Relaxed structures: R-3m SrCN2(01-12) on Fd-3m MgSc2S4(110)

4 cells of SrCN2(01-12) on 1 of MgSc2S4(110), with [2-1-10] along [1-10]; the film is strained by −3.9% and −4.9% in the plane and +6.0% along its normal. The learned potential PET-MAD placed the film on the substrate, for up to three pairs of terminations. DFT then relaxed up to 6 Å on each side of the interface, with the rest of the substrate held and the rest of the film rigid, and the same atoms of each slab alone.

The interface (24 C, 10 Mg, 48 N, 40 S, 20 Sc and 24 Sr atoms), relaxed in r2SCAN+rVV10:
166
Lattice="7.5195 0 0 0 10.6342 0 0 0 51.84" pbc="T T F"
S 3.776 6.367 6.765
S 3.757 1.553 7.102
Sc 3.76 4.106 7.285
Mg 3.76 7.926 8.595
S 1.801 9.395 8.841
S 5.714 9.401 8.846
Sc 2.06 1.17 8.944
Sc 5.458 1.175 8.943
S 1.918 3.827 8.897
S 5.599 3.829 8.903
Mg -0.001 5.178 9.169
S 0.001 1.29 10.495
Sc 0 9.346 10.608
S 3.757 1.477 10.716
Sc 3.76 4.069 10.795
S 3.759 6.582 10.817
S 7.518 6.778 10.855
Mg 3.76 0 12.605
Mg 0 2.659 12.605
S 1.991 4.066 12.605
S 5.529 4.066 12.605
Sc 1.88 6.646 12.605
Sc 5.64 6.646 12.605
S 1.769 9.226 12.605
S 5.751 9.226 12.605
S 3.76 6.568 14.374
S 0 6.725 14.374
Sc 3.76 3.988 14.485
Sc 0 9.305 14.485
S 0 1.251 14.596
S 3.76 1.408 14.596
Sc 1.88 1.329 16.365
Sc 5.64 1.329 16.365
S 1.991 3.909 16.365
S 5.529 3.909 16.365
Mg 0 5.317 16.365
Mg 3.76 7.976 16.365
S 1.769 9.383 16.365
S 5.751 9.383 16.365
S 0 1.251 18.134
S 3.76 1.408 18.134
Sc 3.76 3.988 18.245
Sc 0 9.305 18.245
S 3.76 6.568 18.356
S 0 6.725 18.356
Mg 3.735 10.525 20.043
Mg 0.005 2.616 20.067
S 1.958 4.104 20.131
Sc 1.869 6.712 20.128
Sc 5.634 6.718 20.127
S 1.699 9.253 20.145
S 5.774 9.255 20.125
S 5.572 4.105 20.219
S 3.679 1.486 21.891
S 3.748 6.632 21.881
S 7.504 6.776 21.893
Sc 3.706 4.102 22.053
S 7.41 1.362 22.179
Sc 7.467 9.342 22.18
Mg 7.315 4.572 22.778
Sc 5.332 1.247 23.702
Sc 1.975 1.267 23.668
S 1.844 3.873 23.79
Mg 3.733 8.076 23.947
S 1.736 9.48 23.881
S 5.413 3.818 23.97
S 5.729 9.485 23.954
S 3.618 1.451 25.508
Sc 3.471 4.161 25.8
S 3.905 6.569 25.798
N 1.76 3.915 27.224
N 4.76 3.831 27.537
N 0.561 9.062 27.848
C 1.236 4.799 27.916
Sr 6.233 7.422 27.961
Sr 2.568 7.603 28.201
N 4.464 9.168 28.228
Sr 3.08 1.926 28.33
Sr 6.878 2.534 28.287
C 4.588 4.79 28.311
C 0.768 10.167 28.304
C 4.874 10.264 28.548
N 0.672 5.633 28.615
N 0.996 0.658 28.779
N 5.233 0.765 28.889
N 4.425 5.747 29.034
N 6.486 7.806 30.666
N 2.938 2.496 30.803
N 6.782 2.619 30.809
N 2.58 7.841 30.802
Sr 0.799 6.142 31.348
Sr 1.02 0.829 31.402
C 6.584 8.8 31.379
Sr 4.869 0.899 31.451
C 2.825 3.525 31.466
C 6.586 3.616 31.498
Sr 4.558 6.315 31.478
C 2.767 8.864 31.451
N 2.705 4.555 32.123
N 6.681 9.795 32.104
N 2.961 9.891 32.101
N 6.396 4.62 32.175
N 0.933 1.358 33.952
N 4.692 1.358 33.952
N 0.933 6.675 33.952
N 4.692 6.675 33.952
C 0.934 2.333 34.694
C 4.694 2.333 34.694
Sr 2.813 4.992 34.692
Sr 6.573 4.992 34.692
C 0.934 7.65 34.694
C 4.694 7.65 34.694
Sr 2.813 10.309 34.692
Sr 6.573 10.309 34.692
N 0.936 3.309 35.434
N 4.696 3.309 35.434
N 0.936 8.626 35.434
N 4.696 8.626 35.434
N 2.813 0.001 37.256
N 6.572 0.001 37.256
N 2.813 5.318 37.256
N 6.572 5.318 37.256
C 2.814 0.976 37.998
C 6.574 0.976 37.998
Sr 0.933 3.636 37.996
Sr 4.693 3.636 37.996
C 2.814 6.293 37.998
C 6.574 6.293 37.998
Sr 0.933 8.953 37.996
Sr 4.693 8.953 37.996
N 2.816 1.952 38.737
N 6.576 1.952 38.737
N 2.816 7.27 38.737
N 6.576 7.27 38.737
N 0.927 4.083 40.558
N 4.687 4.083 40.558
N 0.927 9.401 40.558
N 4.687 9.401 40.558
C 0.928 5.097 41.246
C 4.688 5.097 41.246
C 0.928 10.415 41.246
C 4.688 10.415 41.246
Sr 2.808 2.449 41.29
Sr 6.568 2.449 41.29
Sr 2.808 7.766 41.29
Sr 6.568 7.766 41.29
N 0.929 0.794 41.935
N 4.689 0.794 41.935
N 0.929 6.111 41.935
N 4.689 6.111 41.935
N 2.809 2.821 43.876
N 6.569 2.821 43.876
N 2.809 8.139 43.876
N 6.569 8.139 43.876
Sr 0.931 1.171 44.458
Sr 4.691 1.171 44.458
C 2.809 3.899 44.486
C 6.569 3.899 44.486
Sr 0.931 6.488 44.458
Sr 4.691 6.488 44.458
C 2.809 9.216 44.486
C 6.569 9.216 44.486
N 2.81 4.96 45.081
N 6.57 4.96 45.081
N 2.81 10.277 45.081
N 6.57 10.277 45.081

The strained slab of R-3m SrCN2(01-12) alone (24 C, 48 N and 24 Sr atoms), relaxed in r2SCAN+rVV10:
96
Lattice="7.5195 0 0 0 10.6342 0 0 0 30.72" pbc="T T F"
N 0.752 3.716 6.646
N 4.512 3.716 6.646
N 1.111 9.035 6.64
N 4.87 9.035 6.641
C 0.926 4.77 7.234
C 4.686 4.77 7.234
C 0.936 10.087 7.232
C 4.696 10.087 7.232
Sr 2.652 2.176 7.253
Sr 6.412 2.177 7.254
Sr 2.97 7.496 7.251
Sr 6.73 7.496 7.251
N 0.756 0.524 7.828
N 4.516 0.524 7.828
N 1.106 5.844 7.826
N 4.866 5.844 7.826
N 2.7 2.514 9.775
N 6.46 2.514 9.776
N 2.921 7.833 9.773
N 6.681 7.833 9.774
Sr 0.838 0.857 10.417
Sr 4.597 0.857 10.417
Sr 1.024 6.175 10.416
Sr 4.784 6.175 10.416
C 2.803 3.528 10.461
C 6.563 3.528 10.462
C 2.818 8.845 10.461
C 6.577 8.845 10.461
N 2.907 4.543 11.144
N 6.667 4.544 11.144
N 2.714 9.859 11.145
N 6.473 9.86 11.145
N 0.931 1.353 12.959
N 4.691 1.353 12.959
N 0.931 6.67 12.959
N 4.691 6.67 12.959
C 0.933 2.328 13.7
C 4.693 2.328 13.7
Sr 2.812 4.987 13.698
Sr 6.572 4.987 13.698
C 0.933 7.645 13.7
C 4.693 7.645 13.7
Sr 2.812 10.305 13.698
Sr 6.572 10.305 13.698
N 0.935 3.304 14.44
N 4.695 3.304 14.44
N 0.935 8.621 14.44
N 4.695 8.621 14.44
N 2.811 5.314 16.262
N 6.571 5.314 16.262
N 2.811 10.631 16.262
N 6.571 10.631 16.262
C 2.813 0.972 17.004
C 6.573 0.972 17.004
Sr 0.932 3.631 17.002
Sr 4.692 3.631 17.002
C 2.813 6.289 17.004
C 6.573 6.289 17.004
Sr 0.932 8.948 17.002
Sr 4.692 8.948 17.002
N 2.815 1.948 17.744
N 6.575 1.948 17.744
N 2.815 7.265 17.744
N 6.575 7.265 17.744
N 0.926 4.079 19.564
N 4.686 4.079 19.564
N 0.926 9.396 19.564
N 4.686 9.396 19.564
Sr 2.807 2.444 20.296
Sr 6.567 2.444 20.296
C 0.926 5.093 20.253
C 4.686 5.093 20.253
Sr 2.807 7.761 20.296
Sr 6.567 7.761 20.296
C 0.926 10.41 20.253
C 4.686 10.41 20.253
N 0.928 0.789 20.941
N 4.687 0.789 20.941
N 0.928 6.106 20.941
N 4.687 6.106 20.941
N 2.808 2.816 22.883
N 6.567 2.816 22.883
N 2.808 8.134 22.883
N 6.567 8.134 22.883
Sr 0.929 1.166 23.464
Sr 4.689 1.166 23.464
C 2.808 3.894 23.492
C 6.568 3.894 23.492
Sr 0.929 6.483 23.464
Sr 4.689 6.483 23.464
C 2.808 9.211 23.492
C 6.568 9.211 23.492
N 2.809 4.955 24.087
N 6.568 4.955 24.087
N 2.809 10.272 24.087
N 6.568 10.272 24.087
